Relaxed structures: Pna21 MgSiN2(010) on Immm Rb2PtS2(001)

2 cells of MgSiN2(010) on 2 of Rb2PtS2(001), with [10-1] along [010]; the film is strained by +3.4% and −2.2% in the plane and +0.0% along its normal. The learned potential PET-MAD placed the film on the substrate, for up to three pairs of terminations. DFT then relaxed up to 6 Å on each side of the interface, with the rest of the substrate held and the rest of the film rigid, and the same atoms of each slab alone.

The interface (24 Mg, 48 N, 10 Pt, 20 Rb, 20 S and 24 Si atoms), relaxed in r2SCAN+rVV10:
146
Lattice="0 7.2623 0 -7.283 0 0 0 0 57.6" pbc="T T F"
Rb -5.463 3.635 7.023
Rb -1.821 3.635 7.023
Pt -5.469 0.001 8.686
Pt -1.827 0.001 8.686
S -3.646 1.522 8.685
S -0.005 1.522 8.685
S -3.649 5.741 8.685
S -0.008 5.741 8.685
Rb -5.469 3.631 10.641
Rb -1.827 3.631 10.641
Rb -7.282 7.261 11.72
Rb -3.64 7.261 11.72
S -5.462 2.104 13.62
S -1.821 2.104 13.62
Pt -3.642 3.631 13.62
Pt 0 3.631 13.62
S -5.462 5.158 13.62
S -1.821 5.158 13.62
Rb -3.642 0 15.497
Rb 0 0 15.497
Rb -5.462 3.631 16.638
Rb -1.821 3.631 16.638
Pt -5.462 0 18.515
Pt -1.821 0 18.515
S -3.642 1.527 18.515
S 0 1.527 18.515
S -3.642 5.736 18.515
S 0 5.736 18.515
Rb -5.462 3.631 20.393
Rb -1.821 3.631 20.393
Rb -3.642 0 21.534
Rb 0 0 21.534
S -5.462 2.104 23.411
S -1.821 2.104 23.411
Pt -3.642 3.631 23.411
Pt 0 3.631 23.411
S -5.462 5.158 23.411
S -1.821 5.158 23.411
Rb -3.644 0.058 25.252
Rb 0 7.237 25.346
Rb -5.483 3.517 26.401
Rb -1.839 3.531 26.414
S -3.686 5.746 27.975
S -0.005 5.694 28.152
Pt -5.484 7.214 28.392
Pt -1.854 7.183 28.415
S -3.649 1.454 28.493
S -0.043 1.305 29.06
Rb -5.486 3.698 29.905
Rb -1.871 3.941 29.911
Mg -0.491 0.782 31.601
N -1.78 2.292 32.115
N -5.421 5.936 32.151
N -1.013 6.225 32.511
Si -3.216 1.708 32.624
N -4.599 2.664 32.588
Mg -3.969 4.619 32.557
Si -6.859 5.374 32.684
N -3.196 0.43 33.748
N -6.825 4.08 33.779
Mg -1.371 3.254 33.887
Si -1.995 6.404 33.939
Mg -5.116 7.048 33.879
Si -5.67 2.749 33.961
N -6.519 1.282 34.143
N -2.815 4.888 34.183
N -4.69 3.098 35.383
N -1.036 6.718 35.362
Si -0.192 0.974 35.55
Mg -3.262 1.494 35.604
Si -3.83 4.607 35.584
Mg -6.89 5.131 35.619
N -4.987 5.935 35.746
N -1.363 2.283 35.763
N -6.478 0.804 36.982
N -2.829 4.445 36.997
Mg -5.682 2.706 37.178
Si -1.507 3.29 37.177
Mg -2.03 6.348 37.172
Si -5.148 6.925 37.174
N -3.631 0.504 37.376
N -7.273 4.136 37.376
N -1.809 2.319 38.605
N -5.451 5.951 38.605
Mg -0.211 0.894 38.806
Si -3.324 1.475 38.798
Mg -3.853 4.525 38.806
Si -6.966 5.106 38.798
N -4.654 2.622 38.991
N -1.012 6.253 38.991
N -3.175 0.465 40.212
N -6.816 4.096 40.212
Si -5.66 2.777 40.406
Mg -1.436 3.306 40.401
Si -2.018 6.408 40.406
Mg -5.078 6.937 40.401
N -6.502 1.264 40.603
N -2.861 4.895 40.603
N -4.682 3.08 41.825
N -1.04 6.711 41.825
Si -0.198 0.961 42.022
Mg -3.257 1.49 42.026
Si -3.839 4.592 42.022
Mg -6.899 5.121 42.026
N -1.355 2.28 42.214
N -4.996 5.912 42.214
N -6.474 0.808 43.437
N -2.833 4.439 43.437
Mg -5.675 2.711 43.622
Si -1.504 3.291 43.629
Mg -2.033 6.342 43.622
Si -5.146 6.922 43.629
N -3.631 0.504 43.822
N -7.273 4.136 43.822
N -1.809 2.319 45.051
N -5.451 5.951 45.051
Si -3.324 1.475 45.244
Si -6.966 5.106 45.244
Mg -0.211 0.894 45.252
Mg -3.853 4.525 45.252
N -4.649 2.622 45.44
N -1.008 6.253 45.44
N -3.165 0.475 46.662
N -6.806 4.106 46.662
Mg -1.423 3.312 46.807
Mg -5.065 6.943 46.807
Si -5.66 2.78 46.855
Si -2.018 6.411 46.855
N -6.506 1.262 47.031
N -2.865 4.893 47.031
N -4.691 3.076 48.282
N -1.049 6.707 48.282
Si -0.183 0.933 48.458
Mg -3.229 1.533 48.525
Si -3.824 4.564 48.458
Mg -6.871 5.164 48.525
N -1.344 2.249 48.641
N -4.986 5.88 48.641
N -6.417 0.795 49.826
Si -1.362 3.524 49.765
N -2.775 4.427 49.826
Si -5.003 7.156 49.765
Mg -5.763 2.735 50.082
Mg -2.121 6.366 50.082
N -3.575 0.499 50.269
N -7.217 4.13 50.269

The strained slab of Pna21 MgSiN2(010) alone (24 Mg, 48 N and 24 Si atoms), relaxed in r2SCAN+rVV10:
96
Lattice="0 7.2623 0 -7.283 0 0 0 0 32" pbc="T T F"
N -1.831 2.162 6.937
N -5.473 5.793 6.937
Mg -0.37 0.769 7.119
Mg -4.012 4.4 7.119
Si -3.264 1.559 7.438
N -4.675 2.466 7.381
Si -6.906 5.19 7.438
N -1.034 6.097 7.38
N -3.248 0.279 8.563
N -6.889 3.91 8.563
Si -5.726 2.597 8.747
Mg -1.49 3.194 8.679
Si -2.084 6.228 8.747
Mg -5.131 6.825 8.679
N -6.591 1.104 8.925
N -2.95 4.735 8.925
N -4.772 2.924 10.18
N -1.13 6.556 10.18
Si -0.279 0.809 10.353
Mg -3.326 1.343 10.396
Si -3.921 4.44 10.353
Mg -6.967 4.974 10.396
N -1.426 2.139 10.542
N -5.067 5.77 10.542
N -6.552 0.655 11.768
N -2.91 4.286 11.768
Mg -5.761 2.556 11.968
Si -1.583 3.138 11.961
Mg -2.12 6.187 11.968
Si -5.225 6.769 11.961
N -3.71 0.351 12.162
N -0.068 3.982 12.162
N -1.888 2.166 13.391
N -5.529 5.798 13.391
Mg -0.29 0.74 13.591
Si -3.403 1.322 13.584
Mg -3.932 4.371 13.591
Si -7.044 4.953 13.584
N -4.732 2.469 13.777
N -1.091 6.1 13.777
N -3.253 0.312 14.997
N -6.894 3.943 14.997
Si -5.739 2.624 15.192
Mg -1.515 3.153 15.186
Si -2.097 6.255 15.192
Mg -5.156 6.784 15.186
N -6.581 1.11 15.389
N -2.939 4.742 15.389
N -4.76 2.926 16.611
N -1.119 6.558 16.611
Si -0.276 0.808 16.808
Mg -3.336 1.337 16.812
Si -3.918 4.439 16.808
Mg -6.977 4.968 16.812
N -1.433 2.127 17
N -5.075 5.758 17
N -6.553 0.655 18.223
N -2.912 4.286 18.223
Mg -5.753 2.557 18.407
Si -1.583 3.138 18.414
Mg -2.111 6.189 18.407
Si -5.224 6.769 18.414
N -3.71 0.351 18.608
N -0.068 3.982 18.608
N -1.888 2.166 19.837
N -5.529 5.798 19.837
Mg -0.29 0.74 20.038
Si -3.403 1.322 20.03
Mg -3.932 4.371 20.038
Si -7.044 4.953 20.03
N -4.728 2.469 20.226
N -1.086 6.1 20.226
N -3.243 0.322 21.448
N -6.885 3.953 21.448
Si -5.739 2.626 21.641
Mg -1.502 3.159 21.593
Si -2.097 6.258 21.641
Mg -5.143 6.79 21.593
N -6.585 1.109 21.817
N -2.943 4.74 21.817
N -4.769 2.923 23.068
N -1.128 6.554 23.068
Si -0.261 0.78 23.244
Si -3.903 4.411 23.244
Mg -3.308 1.38 23.311
Mg -6.949 5.011 23.311
N -1.423 2.095 23.426
N -5.064 5.726 23.426
N -6.495 0.642 24.611
Si -1.44 3.371 24.55
N -2.854 4.273 24.611
Si -5.082 7.002 24.55
Mg -5.841 2.582 24.868
Mg -2.2 6.213 24.868
N -3.654 0.345 25.055
N -0.012 3.976 25.055

The interface (24 Mg, 48 N, 10 Pt, 20 Rb, 20 S and 24 Si atoms), relaxed in r2SCAN+rVV10:
146
Lattice="0 7.2623 0 -7.283 0 0 0 0 57.6" pbc="T T F"
Rb -5.463 3.635 7.246
Rb -1.821 3.635 7.246
Pt -5.469 0.001 8.909
Pt -1.827 0.001 8.909
S -3.646 1.522 8.907
S -0.005 1.522 8.907
S -3.649 5.741 8.907
S -0.008 5.741 8.907
Rb -5.469 3.631 10.864
Rb -1.827 3.631 10.864
Rb -7.282 7.261 11.943
Rb -3.64 7.261 11.943
S -5.462 2.104 13.842
S -1.821 2.104 13.842
Pt -3.642 3.631 13.842
Pt 0 3.631 13.842
S -5.462 5.158 13.842
S -1.821 5.158 13.842
Rb -3.642 0 15.72
Rb 0 0 15.72
Rb -5.462 3.631 16.86
Rb -1.821 3.631 16.86
Pt -5.462 0 18.738
Pt -1.821 0 18.738
S -3.642 1.527 18.738
S 0 1.527 18.738
S -3.642 5.736 18.738
S 0 5.736 18.738
Rb -5.462 3.631 20.616
Rb -1.821 3.631 20.616
Rb -3.642 0 21.756
Rb 0 0 21.756
S -5.462 2.104 23.634
S -1.821 2.104 23.634
Pt -3.642 3.631 23.634
Pt 0 3.631 23.634
S -5.462 5.158 23.634
S -1.821 5.158 23.634
Rb -3.638 0.056 25.477
Rb -7.28 7.244 25.563
Rb -1.793 3.532 26.598
Rb -5.452 3.535 26.664
S -3.577 5.781 28.21
S -7.275 5.722 28.389
Pt -5.42 7.208 28.636
S -3.637 1.481 28.698
Pt -1.784 7.252 28.668
S -7.194 1.329 29.362
Rb -1.848 3.657 30.011
Rb -5.386 4.011 30.187
Mg -6.791 1.367 32.067
N -4.913 2.214 32.294
N -1.239 5.814 32.364
Mg -3.106 5.223 32.631
Si -3.993 0.94 32.724
N -0.838 2.95 32.701
N -4.548 6.607 32.688
Si -0.338 4.55 32.865
N -2.721 1.159 33.861
N -6.326 4.791 33.933
Si -1.873 2.669 34.072
Mg -4.979 3.199 34.055
Si -5.527 6.338 34.097
Mg -1.268 6.929 34.068
N -6.659 0.389 34.265
N -3.042 3.981 34.298
N -0.886 2.513 35.514
N -4.505 6.163 35.515
Mg -3.707 0.802 35.717
Si -6.817 1.379 35.683
Mg -0.077 4.42 35.747
Si -3.18 5.008 35.706
N -5.305 2.229 35.899
N -1.663 5.863 35.889
N -7.12 0.409 37.12
N -3.48 4.039 37.133
Mg -1.888 2.61 37.334
Si -4.995 3.193 37.32
Mg -5.526 6.25 37.328
Si -1.351 6.826 37.317
N -2.68 0.712 37.518
N -6.322 4.344 37.518
N -4.843 2.186 38.738
N -1.201 5.817 38.738
Si -3.687 0.867 38.933
Mg -6.746 1.396 38.927
Si -0.045 4.498 38.933
Mg -3.104 5.027 38.927
N -0.887 2.985 39.13
N -4.529 6.616 39.13
N -2.709 1.17 40.352
N -6.35 4.801 40.352
Si -1.866 2.682 40.549
Si -5.508 6.314 40.549
Mg -4.926 3.212 40.552
Mg -1.284 6.843 40.552
N -6.665 0.371 40.741
N -3.023 4.002 40.741
N -0.86 2.529 41.964
N -4.501 6.16 41.964
Mg -3.701 0.801 42.148
Mg -0.06 4.432 42.148
Si -6.814 1.381 42.155
Si -3.172 5.012 42.155
N -5.299 2.226 42.348
N -1.658 5.857 42.348
N -7.119 0.41 43.578
N -3.478 4.041 43.578
Mg -1.88 2.615 43.778
Si -4.992 3.197 43.77
Mg -5.521 6.246 43.778
Si -1.351 6.828 43.77
N -2.68 0.712 43.964
N -6.322 4.344 43.964
N -4.843 2.186 45.184
N -1.201 5.817 45.184
Si -3.687 0.867 45.379
Mg -6.746 1.396 45.373
Si -0.045 4.498 45.379
Mg -3.104 5.027 45.373
N -0.891 2.987 45.577
N -4.533 6.619 45.577
N -2.717 1.173 46.801
N -6.358 4.804 46.801
Si -1.866 2.683 46.997
Mg -4.921 3.214 46.968
Si -5.508 6.315 46.997
Mg -1.28 6.845 46.968
N -6.655 0.385 47.177
N -3.014 4.016 47.177
N -0.854 2.536 48.414
N -4.496 6.167 48.414
Mg -3.738 0.819 48.626
Si -6.818 1.382 48.608
Mg -0.096 4.45 48.626
Si -3.177 5.014 48.608
N -5.293 2.205 48.795
N -1.652 5.836 48.795
Si -5.059 3.474 49.913
Si -1.417 7.105 49.913
N -7.1 0.367 49.987
N -3.459 3.998 49.987
Mg -1.969 2.617 50.225
Mg -5.61 6.248 50.225
N -2.691 0.754 50.37
N -6.332 4.385 50.37

The strained slab of Pna21 MgSiN2(010) alone (24 Mg, 48 N and 24 Si atoms), relaxed in r2SCAN+rVV10:
96
Lattice="0 7.2623 0 -7.283 0 0 0 0 32" pbc="T T F"
N -4.872 2.194 6.963
N -1.23 5.825 6.963
Mg -6.735 1.466 7.112
Mg -3.094 5.097 7.112
Si -3.955 0.924 7.426
N -0.839 2.955 7.357
Si -0.314 4.555 7.426
N -4.481 6.586 7.357
N -2.686 1.158 8.548
N -6.328 4.789 8.548
Si -1.857 2.68 8.737
Mg -4.931 3.238 8.709
Si -5.499 6.311 8.737
Mg -1.289 6.869 8.709
N -6.655 0.366 8.931
N -3.014 3.997 8.931
N -0.861 2.518 10.171
N -4.502 6.149 10.171
Si -6.805 1.375 10.348
Si -3.163 5.006 10.348
Mg -3.696 0.79 10.379
Mg -0.055 4.422 10.379
N -5.29 2.225 10.541
N -1.648 5.856 10.541
N -7.105 0.401 11.774
N -3.463 4.032 11.774
Mg -1.873 2.608 11.983
Si -4.979 3.188 11.967
Mg -5.514 6.239 11.983
Si -1.337 6.819 11.967
N -2.665 0.706 12.165
N -6.307 4.337 12.165
N -4.828 2.179 13.386
N -1.186 5.81 13.386
Si -3.672 0.86 13.58
Mg -6.731 1.389 13.575
Si -0.03 4.491 13.58
Mg -3.089 5.02 13.575
N -0.872 2.978 13.777
N -4.514 6.609 13.777
N -2.694 1.163 14.999
N -6.335 4.794 14.999
Si -1.851 2.675 15.196
Mg -4.911 3.205 15.2
Si -5.492 6.307 15.196
Mg -1.269 6.836 15.2
N -6.65 0.364 15.388
N -3.008 3.995 15.388
N -0.845 2.522 16.611
N -4.486 6.153 16.611
Mg -3.686 0.794 16.796
Si -6.799 1.374 16.802
Mg -0.045 4.425 16.796
Si -3.157 5.005 16.802
N -5.284 2.219 16.996
N -1.643 5.85 16.996
N -7.104 0.403 18.225
N -3.463 4.034 18.225
Mg -1.865 2.608 18.426
Si -4.978 3.19 18.418
Mg -5.506 6.239 18.426
Si -1.336 6.821 18.418
N -2.665 0.706 18.611
N -6.307 4.337 18.611
N -4.828 2.179 19.832
N -1.186 5.81 19.832
Si -3.672 0.86 20.026
Mg -6.731 1.389 20.021
Si -0.03 4.491 20.026
Mg -3.089 5.02 20.021
N -0.876 2.981 20.224
N -4.518 6.612 20.224
N -2.702 1.166 21.448
N -6.343 4.797 21.448
Si -1.851 2.677 21.645
Mg -4.906 3.207 21.616
Si -5.493 6.308 21.645
Mg -1.265 6.838 21.616
N -6.641 0.378 21.825
N -2.999 4.009 21.825
N -0.839 2.529 23.061
N -4.481 6.16 23.061
Mg -3.723 0.812 23.274
Si -6.803 1.375 23.256
Mg -0.081 4.443 23.274
Si -3.162 5.007 23.256
N -5.278 2.198 23.442
N -1.637 5.829 23.442
N -7.085 0.36 24.634
Si -5.043 3.467 24.56
N -3.444 3.991 24.634
Si -1.402 7.098 24.56
Mg -1.954 2.61 24.872
Mg -5.595 6.241 24.872
N -2.676 0.747 25.018
N -6.317 4.378 25.018
